Relaxed surfaces of Y (P63/mmc)

Miller indices refer to the conventional cell with roughly a = 3.7 Å, c = 5.8 Å. A slab's termination, or an adsorbate's site, needn't be the most stable one. Unless it was free, the lattice is the bulk crystal's, which may come from another functional.

A (0001) slab (Y6, net moment 3.3 μB), relaxed in r2SCAN:
6
Lattice="3.6407 0 0 -1.8204 3.1529 0 0 0 29.9978" pbc="T T F"
Y 1.82 1.051 7.704
Y 0 2.102 10.581
Y 1.82 1.051 13.54
Y 0 2.102 16.457
Y 1.82 1.051 19.417
Y 0 2.102 22.294

A (10-11) slab (Y12, net moment 7.4 μB), relaxed in r2SCAN:
12
Lattice="3.6407 0 0 1.8204 6.6712 0 0 0 29.656" pbc="T T F"
Y 3.641 2.942 7.742
Y 1.82 5.91 8.184
Y 1.82 1.384 10.404
Y 3.641 4.483 10.897
Y 1.82 6.574 13.203
Y 1.82 2.988 13.682
Y 3.641 5.105 15.974
Y 3.641 1.519 16.453
Y 1.82 3.609 18.759
Y 1.82 0.037 19.252
Y 3.641 2.183 21.472
Y 1.82 5.15 21.914

A (10-10) slab (Y10, net moment 6 μB), relaxed in r2SCAN:
10
Lattice="3.6407 0 0 0 5.8791 0 0 0 28.9628" pbc="T T F"
Y 1.82 4.409 7.754
Y 0 1.47 8.772
Y 0 4.409 10.788
Y 1.82 1.47 11.848
Y 1.82 4.409 13.954
Y 0 1.47 15.009
Y 0 4.409 17.115
Y 1.82 1.47 18.175
Y 1.82 4.409 20.19
Y 0 1.47 21.209

A (10-12) slab (Y14, net moment 6.3 μB), relaxed in r2SCAN:
14
Lattice="3.6407 0 0 0 8.6214 0 0 0 28.9171" pbc="T T F"
Y 1.82 0.226 7.879
Y 1.82 3.879 8.426
Y 0 6.598 9.892
Y 0 1.512 10.493
Y 1.82 4.233 11.93
Y 1.82 7.792 12.682
Y 0 1.954 14.139
Y 0 5.461 14.779
Y 1.82 8.244 16.235
Y 1.82 3.182 16.987
Y 0 5.903 18.424
Y 0 0.817 19.026
Y 1.82 3.537 20.491
Y 1.82 7.189 21.038

A (20-23) slab (Y18, net moment 9.3 μB), relaxed in r2SCAN:
18
Lattice="3.6407 0 0 1.8204 15.0906 0 0 0 25.3315" pbc="T T F"
Y 1.82 0.323 7.886
Y 1.82 4.067 7.987
Y 3.641 6.959 8.901
Y 3.641 10.845 9.098
Y 3.641 2.076 10.305
Y 1.82 13.664 10.29
Y 1.82 5.075 11.36
Y 1.82 8.679 11.413
Y 3.641 11.555 12.495
Y 1.82 0.212 12.837
Y 3.641 3.088 13.919
Y 3.641 6.691 13.971
Y 1.82 9.691 15.026
Y 1.82 13.193 15.041
Y 1.82 0.921 16.233
Y 1.82 4.807 16.431
Y 3.641 7.699 17.345
Y 3.641 11.444 17.446

A (20-21) slab (Y14, net moment 2.5 μB), relaxed in r2SCAN:
14
Lattice="3.6407 0 0 1.8204 12.1736 0 0 0 24.6899" pbc="T T F"
Y 1.82 1.167 7.762
Y 1.82 10.364 8.003
Y 1.82 6.788 9.145
Y 3.641 3.66 9.537
Y 3.641 0.339 10.733
Y 3.641 9.373 10.879
Y 3.641 6.016 12.166
Y 1.82 2.891 12.524
Y 3.641 11.708 13.81
Y 1.82 8.569 13.957
Y 1.82 5.247 15.153
Y 3.641 2.12 15.545
Y 1.82 10.717 16.687
Y 3.641 7.74 16.928

A (0001) slab (Y4, net moment 2.3 μB), relaxed in RPBE:
4
Lattice="3.6798 0 0 -1.8399 3.1868 0 0 0 24.0664" pbc="T T F"
Y 1.84 1.062 7.733
Y 0 2.125 10.539
Y 1.84 1.062 13.527
Y 0 2.125 16.333

A (0001) slab with H added as an adsorbate (HY12, net moment 6.4 μB), relaxed in RPBE with the first 6 atoms held:
13
Lattice="0 6.3736 0 -5.5197 3.1868 0 0 0 24.0664" pbc="T T F"
Y -1.84 1.062 6.483
Y -3.68 4.249 6.483
Y 0 4.249 6.483
Y -3.68 2.125 9.289
Y 0 2.125 9.289
Y -1.84 5.311 9.289
Y -1.837 1.061 12.26
Y -3.682 4.248 12.26
Y 0 4.252 12.26
Y 0 2.027 15.093
Y -3.764 2.173 15.093
Y -1.755 5.36 15.093
H 0 0 16.159

A (0001) slab with H added as an adsorbate (HY12, net moment 6.6 μB), relaxed in RPBE with the first 6 atoms held:
13
Lattice="0 6.3736 0 -5.5197 3.1868 0 0 0 24.0664" pbc="T T F"
Y -1.84 1.062 6.483
Y -3.68 4.249 6.483
Y 0 4.249 6.483
Y -3.68 2.125 9.289
Y 0 2.125 9.289
Y -1.84 5.311 9.289
Y -0.001 4.251 12.193
Y -1.84 1.064 12.279
Y -3.679 4.249 12.278
Y -1.732 5.251 15.107
Y -5.517 5.434 15.105
Y -3.784 8.438 15.106
H -5.517 7.436 16.196

A (0001) slab with CO added as an adsorbate (COY12, net moment 5.5 μB), relaxed in RPBE with the first 6 atoms held:
14
Lattice="0 6.3736 0 -5.5197 3.1868 0 0 0 24.0664" pbc="T T F"
Y -1.84 1.062 6.483
Y -3.68 4.249 6.483
Y 0 4.249 6.483
Y -3.68 2.125 9.289
Y 0 2.125 9.289
Y -1.84 5.311 9.289
Y -1.827 1.061 12.247
Y -3.692 4.248 12.247
Y 0 4.234 12.223
Y -1.798 5.296 15.13
Y -3.721 8.483 15.13
Y 0 2.202 15.215
C 0 4.188 16.144
O 0 5.531 16.5
